Relaxed structures from a DFT study of MoF5 adsorbed on Si-terminated tetragonal MoSi2(112) precovered with 7.3 H per nm²

They can include metastable forms and reference structures, such as a clean host or a free molecule. Learned potentials proposed many of the starting structures, and made any amorphous part.

A slab (F5H9Mo25Si60, net moment 2 μB), relaxed in rev-vdW-DF2 with the first 48 atoms held:
99
Lattice="12.8556 0 0 -3.222 9.6417 0 0 0 27.5" pbc="T T F"
Si 3.178 3.18 6
Si 9.606 3.18 6
Si -0.039 6.394 6
Si 6.389 6.394 6
Si 3.172 9.608 6
Si 9.6 9.608 6
Si 5.609 2.397 6.673
Si 12.036 2.397 6.673
Si 2.392 5.611 6.673
Si 8.82 5.611 6.673
Si -0.825 8.825 6.673
Si 5.603 8.825 6.673
Mo 1.581 1.583 7.321
Mo 8.009 1.583 7.321
Mo 4.793 4.797 7.321
Mo 11.22 4.797 7.321
Mo 1.576 8.011 7.321
Mo 8.004 8.011 7.321
Si 3.982 0.769 7.968
Si 10.41 0.769 7.968
Si 0.765 3.983 7.968
Si 7.193 3.983 7.968
Si 3.977 7.197 7.968
Si 10.404 7.197 7.968
Si 3.196 3.199 8.641
Si 9.624 3.199 8.641
Si -0.02 6.413 8.641
Si 6.407 6.413 8.641
Si 3.191 9.627 8.641
Si 9.619 9.627 8.641
Mo 5.597 2.385 9.289
Mo 12.024 2.385 9.289
Mo 2.38 5.599 9.289
Mo 8.808 5.599 9.289
Mo -0.836 8.813 9.289
Mo 5.591 8.813 9.289
Si 1.57 1.571 9.937
Si 7.997 1.571 9.937
Si 4.781 4.785 9.937
Si 11.209 4.785 9.937
Si 1.564 7.999 9.937
Si 7.992 7.999 9.937
Si 4 0.787 10.609
Si 10.428 0.787 10.609
Si 0.784 4.001 10.609
Si 7.212 4.001 10.609
Si 3.995 7.215 10.609
Si 10.423 7.215 10.609
Mo 3.182 3.192 11.286
Mo 9.61 3.206 11.279
Mo -0.03 6.401 11.297
Mo 6.392 6.39 11.252
Mo 3.17 9.615 11.289
Mo 9.63 9.621 11.277
Si 2.407 5.606 11.842
Si 5.613 2.39 11.894
Si 12.032 2.406 11.866
Si 8.768 5.644 11.91
Si -0.825 8.82 11.874
Si 5.64 8.774 11.882
Si 8.007 8.029 12.647
Si 1.576 1.587 12.731
Si 7.999 1.606 12.661
Si 4.787 4.816 12.662
Si 11.212 4.797 12.723
Si 1.572 8.037 12.711
Mo 10.448 0.809 13.126
Mo 4.002 0.793 13.216
Mo 0.785 4.008 13.238
Mo 7.229 4.015 13.213
Mo 4.017 7.233 13.23
Mo 10.421 7.235 13.201
Si 9.634 3.111 13.842
Si 9.566 9.609 13.844
Si 6.325 0.027 13.876
Si 3.15 3.232 13.852
Si -0.099 6.47 13.868
Si 6.234 6.21 14.122
H 7.314 7.348 14.295
Si 2.189 5.916 14.357
Si 5.422 9.263 14.38
Si -0.71 2.344 14.505
Si 5.409 2.699 14.521
Si 9.137 5.369 14.51
Si -0.933 9.039 14.513
H 3.648 0.665 14.931
H 7.007 3.636 14.914
H 0.44 3.859 14.947
H 9.89 7.03 14.871
F 5.82 6.073 15.797
H 12.058 2.285 16.002
H 5.38 2.559 16.012
H 9.056 5.335 16.009
H -0.997 8.915 16.005
F 2.368 5.827 16.073
Mo 3.93 7.347 16.095
F 5.361 8.906 16.128
F 2.548 8.55 16.512
F 4.349 6.5 17.721

A slab (F5H9Mo25Si60, net moment 2 μB), relaxed in rev-vdW-DF2 with the first 48 atoms held:
99
Lattice="12.8556 0 0 -3.222 9.6417 0 0 0 27.5" pbc="T T F"
Si 3.178 3.18 6
Si 9.606 3.18 6
Si -0.039 6.394 6
Si 6.389 6.394 6
Si 3.172 9.608 6
Si 9.6 9.608 6
Si 5.609 2.397 6.673
Si 12.036 2.397 6.673
Si 2.392 5.611 6.673
Si 8.82 5.611 6.673
Si -0.825 8.825 6.673
Si 5.603 8.825 6.673
Mo 1.581 1.583 7.321
Mo 8.009 1.583 7.321
Mo 4.793 4.797 7.321
Mo 11.22 4.797 7.321
Mo 1.576 8.011 7.321
Mo 8.004 8.011 7.321
Si 3.982 0.769 7.968
Si 10.41 0.769 7.968
Si 0.765 3.983 7.968
Si 7.193 3.983 7.968
Si 3.977 7.197 7.968
Si 10.404 7.197 7.968
Si 3.196 3.199 8.641
Si 9.624 3.199 8.641
Si -0.02 6.413 8.641
Si 6.407 6.413 8.641
Si 3.191 9.627 8.641
Si 9.619 9.627 8.641
Mo 5.597 2.385 9.289
Mo 12.024 2.385 9.289
Mo 2.38 5.599 9.289
Mo 8.808 5.599 9.289
Mo -0.836 8.813 9.289
Mo 5.591 8.813 9.289
Si 1.57 1.571 9.937
Si 7.997 1.571 9.937
Si 4.781 4.785 9.937
Si 11.209 4.785 9.937
Si 1.564 7.999 9.937
Si 7.992 7.999 9.937
Si 4 0.787 10.609
Si 10.428 0.787 10.609
Si 0.784 4.001 10.609
Si 7.212 4.001 10.609
Si 3.995 7.215 10.609
Si 10.423 7.215 10.609
Mo 3.183 3.192 11.286
Mo 9.61 3.207 11.279
Mo -0.03 6.401 11.297
Mo 6.392 6.391 11.251
Mo 3.171 9.614 11.289
Mo 9.63 9.621 11.277
Si 2.408 5.606 11.841
Si 5.613 2.389 11.894
Si 12.032 2.406 11.866
Si 8.768 5.644 11.911
Si -0.825 8.82 11.873
Si 5.64 8.774 11.881
Si 8.007 8.029 12.648
Si 1.576 1.586 12.732
Si 7.999 1.606 12.661
Si 4.788 4.817 12.662
Si 11.212 4.796 12.725
Si 1.571 8.036 12.71
Mo 10.448 0.81 13.126
Mo 4.002 0.792 13.217
Mo 0.787 4.009 13.239
Mo 7.228 4.016 13.213
Mo 4.017 7.233 13.231
Mo 10.421 7.236 13.201
Si 9.634 3.111 13.843
Si 9.566 9.608 13.844
Si 6.325 0.026 13.876
Si 3.153 3.23 13.852
Si -0.098 6.469 13.868
Si 6.233 6.211 14.124
H 7.314 7.348 14.295
Si 2.192 5.914 14.357
Si 5.423 9.264 14.38
Si -0.704 2.338 14.506
Si 5.412 2.696 14.522
Si 9.137 5.368 14.511
Si -0.926 9.031 14.513
H 3.648 0.666 14.931
H 7.005 3.644 14.915
H 0.441 3.856 14.948
H 9.894 7.025 14.871
F 5.819 6.077 15.797
H 12.063 2.281 16.002
H 5.383 2.556 16.013
H 9.054 5.333 16.01
H -0.992 8.912 16.006
F 2.369 5.832 16.074
Mo 3.927 7.354 16.095
F 5.362 8.909 16.129
F 2.542 8.553 16.515
F 4.353 6.515 17.723

A slab (F5H9Mo25Si60, net moment 2 μB), relaxed in rev-vdW-DF2 with the first 48 atoms held:
99
Lattice="12.8556 0 0 -3.222 9.6417 0 0 0 27.5" pbc="T T F"
Si 3.178 3.18 6
Si 9.606 3.18 6
Si -0.039 6.394 6
Si 6.389 6.394 6
Si 3.172 9.608 6
Si 9.6 9.608 6
Si 5.609 2.397 6.673
Si 12.036 2.397 6.673
Si 2.392 5.611 6.673
Si 8.82 5.611 6.673
Si -0.825 8.825 6.673
Si 5.603 8.825 6.673
Mo 1.581 1.583 7.321
Mo 8.009 1.583 7.321
Mo 4.793 4.797 7.321
Mo 11.22 4.797 7.321
Mo 1.576 8.011 7.321
Mo 8.004 8.011 7.321
Si 3.982 0.769 7.968
Si 10.41 0.769 7.968
Si 0.765 3.983 7.968
Si 7.193 3.983 7.968
Si 3.977 7.197 7.968
Si 10.404 7.197 7.968
Si 3.196 3.199 8.641
Si 9.624 3.199 8.641
Si -0.02 6.413 8.641
Si 6.407 6.413 8.641
Si 3.191 9.627 8.641
Si 9.619 9.627 8.641
Mo 5.597 2.385 9.289
Mo 12.024 2.385 9.289
Mo 2.38 5.599 9.289
Mo 8.808 5.599 9.289
Mo -0.836 8.813 9.289
Mo 5.591 8.813 9.289
Si 1.57 1.571 9.937
Si 7.997 1.571 9.937
Si 4.781 4.785 9.937
Si 11.209 4.785 9.937
Si 1.564 7.999 9.937
Si 7.992 7.999 9.937
Si 4 0.787 10.609
Si 10.428 0.787 10.609
Si 0.784 4.001 10.609
Si 7.212 4.001 10.609
Si 3.995 7.215 10.609
Si 10.423 7.215 10.609
Mo 3.197 3.2 11.32
Mo 9.613 3.205 11.281
Mo -0.033 6.401 11.296
Mo 6.4 6.394 11.253
Mo 3.175 9.614 11.284
Mo 9.621 9.611 11.277
Si 5.598 2.41 11.92
Si 12.036 2.398 11.867
Si 2.425 5.592 11.868
Si 8.792 5.617 11.883
Si -0.825 8.814 11.88
Si 5.586 8.825 11.862
Si 4.845 4.852 12.626
Si 8.016 7.987 12.646
Si 1.551 1.563 12.704
Si 8.03 1.566 12.71
Si 11.211 4.793 12.737
Si 1.555 8.03 12.686
Mo 10.447 0.795 13.124
Mo 4 0.797 13.202
Mo 0.795 4 13.232
Mo 7.241 4.011 13.203
Mo 4.007 7.242 13.221
Mo 10.405 7.233 13.22
Si 3.113 3.1 13.88
Si 9.626 3.135 13.857
Si -0.14 6.462 13.874
Si 3.189 9.554 13.851
Si 9.55 9.635 13.852
Si 6.311 6.217 14.111
Si 6.071 8.605 14.348
Si 2.118 5.98 14.357
Si 5.944 2.138 14.52
Si 12.019 2.484 14.502
Si 9.012 5.478 14.508
Si -0.99 9.121 14.508
H 4.009 4.017 14.716
H 3.85 0.439 14.915
H 6.896 3.668 14.893
H 9.925 7.085 14.904
H 0.627 3.762 14.957
F 5.732 5.931 15.736
H 5.757 2.151 16.008
H 11.974 2.383 15.998
H 8.949 5.406 16.007
H -1.048 9.008 16.002
F 2.291 5.942 16.072
Mo 3.967 7.346 16.074
F 5.622 8.655 16.085
F 2.696 8.643 16.579
F 4.326 6.462 17.695

A slab (F5H9Mo25Si60, net moment 2 μB), relaxed in rev-vdW-DF2 with the first 48 atoms held:
99
Lattice="12.8556 0 0 -3.222 9.6417 0 0 0 27.5" pbc="T T F"
Si 3.178 3.18 6
Si 9.606 3.18 6
Si -0.039 6.394 6
Si 6.389 6.394 6
Si 3.172 9.608 6
Si 9.6 9.608 6
Si 5.609 2.397 6.673
Si 12.036 2.397 6.673
Si 2.392 5.611 6.673
Si 8.82 5.611 6.673
Si -0.825 8.825 6.673
Si 5.603 8.825 6.673
Mo 1.581 1.583 7.321
Mo 8.009 1.583 7.321
Mo 4.793 4.797 7.321
Mo 11.22 4.797 7.321
Mo 1.576 8.011 7.321
Mo 8.004 8.011 7.321
Si 3.982 0.769 7.968
Si 10.41 0.769 7.968
Si 0.765 3.983 7.968
Si 7.193 3.983 7.968
Si 3.977 7.197 7.968
Si 10.404 7.197 7.968
Si 3.196 3.199 8.641
Si 9.624 3.199 8.641
Si -0.02 6.413 8.641
Si 6.407 6.413 8.641
Si 3.191 9.627 8.641
Si 9.619 9.627 8.641
Mo 5.597 2.385 9.289
Mo 12.024 2.385 9.289
Mo 2.38 5.599 9.289
Mo 8.808 5.599 9.289
Mo -0.836 8.813 9.289
Mo 5.591 8.813 9.289
Si 1.57 1.571 9.937
Si 7.997 1.571 9.937
Si 4.781 4.785 9.937
Si 11.209 4.785 9.937
Si 1.564 7.999 9.937
Si 7.992 7.999 9.937
Si 4 0.787 10.609
Si 10.428 0.787 10.609
Si 0.784 4.001 10.609
Si 7.212 4.001 10.609
Si 3.995 7.215 10.609
Si 10.423 7.215 10.609
Mo 3.214 3.193 11.309
Mo 9.599 3.201 11.283
Mo -0.04 6.419 11.283
Mo 6.399 6.393 11.259
Mo 3.177 9.618 11.297
Mo 9.623 9.608 11.273
Si 5.585 2.409 11.906
Si 12.03 2.403 11.864
Si 2.411 5.598 11.856
Si 8.777 5.631 11.912
Si -0.827 8.813 11.877
Si 5.638 8.772 11.861
Si 4.825 4.833 12.589
Si 8.023 8.028 12.637
Si 1.54 1.565 12.673
Si 8.019 1.586 12.652
Si 11.224 4.784 12.716
Si 1.541 8.012 12.716
Mo 10.441 0.802 13.141
Mo 0.789 4.002 13.133
Mo 3.993 0.802 13.221
Mo 7.232 3.998 13.221
Mo 4.019 7.24 13.242
Mo 10.416 7.23 13.209
Si 3.064 3.114 13.885
Si 9.656 3.11 13.852
Si -0.124 6.428 13.877
Si 3.135 9.598 13.85
Si 9.561 9.626 13.853
Si 6.217 6.168 14.127
Si 2.141 5.883 14.355
H 7.304 7.279 14.362
Si 5.548 9.109 14.383
Si 5.857 2.254 14.517
Si -0.689 2.414 14.511
Si 9.133 5.372 14.509
Si -0.95 9.036 14.513
H 4.083 3.986 14.648
H 3.695 0.585 14.936
H 6.963 3.759 14.933
H 9.904 7.038 14.881
F 5.754 5.995 15.787
H -0.781 2.347 16.015
H 5.671 2.253 16.004
H 9.006 5.362 16.006
H -1.006 8.91 16.006
F 2.325 5.84 16.082
Mo 3.908 7.316 16.11
F 5.412 8.817 16.134
F 2.563 8.559 16.538
F 4.326 6.468 17.734

A slab (F5H9Mo25Si60, net moment 1.5 μB), relaxed in rev-vdW-DF2 with the first 48 atoms held:
99
Lattice="12.8556 0 0 -3.222 9.6417 0 0 0 27.5" pbc="T T F"
Si 3.178 3.18 6
Si 9.606 3.18 6
Si -0.039 6.394 6
Si 6.389 6.394 6
Si 3.172 9.608 6
Si 9.6 9.608 6
Si 5.609 2.397 6.673
Si 12.036 2.397 6.673
Si 2.392 5.611 6.673
Si 8.82 5.611 6.673
Si -0.825 8.825 6.673
Si 5.603 8.825 6.673
Mo 1.581 1.583 7.321
Mo 8.009 1.583 7.321
Mo 4.793 4.797 7.321
Mo 11.22 4.797 7.321
Mo 1.576 8.011 7.321
Mo 8.004 8.011 7.321
Si 3.982 0.769 7.968
Si 10.41 0.769 7.968
Si 0.765 3.983 7.968
Si 7.193 3.983 7.968
Si 3.977 7.197 7.968
Si 10.404 7.197 7.968
Si 3.196 3.199 8.641
Si 9.624 3.199 8.641
Si -0.02 6.413 8.641
Si 6.407 6.413 8.641
Si 3.191 9.627 8.641
Si 9.619 9.627 8.641
Mo 5.597 2.385 9.289
Mo 12.024 2.385 9.289
Mo 2.38 5.599 9.289
Mo 8.808 5.599 9.289
Mo -0.836 8.813 9.289
Mo 5.591 8.813 9.289
Si 1.57 1.571 9.937
Si 7.997 1.571 9.937
Si 4.781 4.785 9.937
Si 11.209 4.785 9.937
Si 1.564 7.999 9.937
Si 7.992 7.999 9.937
Si 4 0.787 10.609
Si 10.428 0.787 10.609
Si 0.784 4.001 10.609
Si 7.212 4.001 10.609
Si 3.995 7.215 10.609
Si 10.423 7.215 10.609
Mo 3.192 9.605 11.242
Mo 3.183 3.209 11.266
Mo 9.643 3.185 11.258
Mo -0.005 6.396 11.264
Mo 6.399 6.424 11.266
Mo 9.607 9.637 11.27
Si 5.637 2.378 11.861
Si 12.033 2.403 11.885
Si 2.392 5.618 11.884
Si 8.833 5.611 11.865
Si -0.81 8.829 11.872
Si 5.579 8.854 11.857
Si 1.604 1.573 12.74
Si 4.81 4.786 12.726
Si 1.605 8.032 12.737
Si 8.03 7.996 12.726
Si 11.226 4.797 12.753
Si 7.935 1.516 12.911
Mo 4.023 0.8 13.126
Mo 7.222 4.005 13.119
Mo 10.44 7.219 13.125
Mo 10.442 0.796 13.213
Mo 0.8 4.013 13.209
Mo 4.022 7.23 13.202
Si 3.23 3.147 13.844
Si 9.602 3.156 13.825
Si 6.458 6.325 13.85
Si -0.014 6.394 13.833
Si -3.189 9.549 13.852
Si 3.101 9.547 14.069
Si 5.867 8.651 14.407
Si -0.573 2.224 14.499
Si 5.691 2.397 14.453
Si 2.599 5.484 14.501
Si 9.012 5.498 14.475
Si -0.622 8.736 14.488
H 10.19 0.465 14.921
H 0.482 3.722 14.912
H 3.715 6.878 14.891
F 2.927 9.303 15.865
H -0.698 2.192 15.993
H 5.679 2.456 15.957
H 2.463 5.453 15.993
H 8.943 5.535 15.98
H 5.907 8.557 15.973
H -0.697 8.742 15.993
F 8.226 1.175 16.517
F 4.222 7.352 17.165
Mo 4.533 9.182 17.295
F 5.925 9.117 18.543
F 6.539 0.079 18.6

A slab (H9Mo24Si60), relaxed in rev-vdW-DF2 with the first 48 atoms held:
93
Lattice="12.8556 0 0 -3.222 9.6417 0 0 0 27.5" pbc="T T F"
Si 3.178 3.18 6
Si 9.606 3.18 6
Si -0.039 6.394 6
Si 6.389 6.394 6
Si 3.172 9.608 6
Si 9.6 9.608 6
Si 5.609 2.397 6.673
Si 12.036 2.397 6.673
Si 2.392 5.611 6.673
Si 8.82 5.611 6.673
Si -0.825 8.825 6.673
Si 5.603 8.825 6.673
Mo 1.581 1.583 7.321
Mo 8.009 1.583 7.321
Mo 4.793 4.797 7.321
Mo 11.22 4.797 7.321
Mo 1.576 8.011 7.321
Mo 8.004 8.011 7.321
Si 3.982 0.769 7.968
Si 10.41 0.769 7.968
Si 0.765 3.983 7.968
Si 7.193 3.983 7.968
Si 3.977 7.197 7.968
Si 10.404 7.197 7.968
Si 3.196 3.199 8.641
Si 9.624 3.199 8.641
Si -0.02 6.413 8.641
Si 6.407 6.413 8.641
Si 3.191 9.627 8.641
Si 9.619 9.627 8.641
Mo 5.597 2.385 9.289
Mo 12.024 2.385 9.289
Mo 2.38 5.599 9.289
Mo 8.808 5.599 9.289
Mo -0.836 8.813 9.289
Mo 5.591 8.813 9.289
Si 1.57 1.571 9.937
Si 7.997 1.571 9.937
Si 4.781 4.785 9.937
Si 11.209 4.785 9.937
Si 1.564 7.999 9.937
Si 7.992 7.999 9.937
Si 4 0.787 10.609
Si 10.428 0.787 10.609
Si 0.784 4.001 10.609
Si 7.212 4.001 10.609
Si 3.995 7.215 10.609
Si 10.423 7.215 10.609
Mo 3.192 3.194 11.316
Mo 9.609 3.198 11.291
Mo -0.039 6.401 11.3
Mo 6.411 6.397 11.277
Mo 3.171 9.62 11.285
Mo 9.614 9.616 11.283
Si 5.603 8.829 11.845
Si 5.586 2.418 11.905
Si 12.032 2.397 11.871
Si 2.421 5.58 11.873
Si 8.824 5.605 11.87
Si -0.826 8.817 11.882
Si 1.544 1.572 12.689
Si 8.013 1.582 12.704
Si 4.828 4.831 12.653
Si 11.207 4.802 12.739
Si 1.545 8.042 12.677
Si 8.005 8.014 12.698
Mo 4.012 0.807 13.211
Mo 10.43 0.796 13.172
Mo 0.797 4.004 13.224
Mo 7.226 4.009 13.202
Mo 10.421 7.231 13.225
Mo 4.042 7.251 13.183
Si 6.416 6.395 13.844
Si 3.184 9.564 13.838
Si 12.764 0.022 13.859
Si 3.103 3.099 13.876
Si 9.582 3.214 13.866
Si -0.141 6.436 13.893
Si 2.161 6.059 14.3
Si 5.729 8.835 14.336
Si 5.948 2.164 14.506
Si 11.873 2.665 14.51
H 4.065 4.118 14.541
Si 8.735 5.787 14.507
Si -1.032 9.163 14.5
H 3.801 0.462 14.921
H 0.559 3.754 14.949
H 6.774 3.806 14.892
H 10.006 7.138 14.929
H 5.802 2.149 16.001
H 11.848 2.514 16.005
H 8.689 5.645 16.001
H -1.07 9.028 15.995
